Relaxed structures: Ni3Sn2 with Co on 1 of 12 Ni sites

The cell and atoms relaxed within their starting symmetry. The learned potential PET-MAD chose the sites of any additives.

The crystal (CoNi11Sn8), relaxed in r2SCAN:
{"group": "Pm", "cell": {"a": 7.098, "b": 5.155, "c": 8.129, "beta": 90.05}, "sites": [["Co", "1b", 0.5935, 0.5, 0.126], ["Ni", "1a", 0.4089, 0, 0.8743], ["Ni", "1a", 0.9066, 0, 0.627], ["Ni", "1b", 0.0913, 0.5, 0.3733], ["Ni", "2c", 0.2367, 0.2456, 0.6237], ["Ni", "2c", 0.264, 0.2548, 0.1241], ["Ni", "2c", 0.7357, 0.2463, 0.8761], ["Ni", "2c", 0.7636, 0.2543, 0.3761], ["Sn", "1a", 0.0614, 0, 0.9024], ["Sn", "1a", 0.0964, 0, 0.3597], ["Sn", "1a", 0.5603, 0, 0.5976], ["Sn", "1a", 0.5964, 0, 0.1418], ["Sn", "1b", 0.4023, 0.5, 0.8588], ["Sn", "1b", 0.4383, 0.5, 0.4019], ["Sn", "1b", 0.9037, 0.5, 0.6409], ["Sn", "1b", 0.941, 0.5, 0.0963]]}
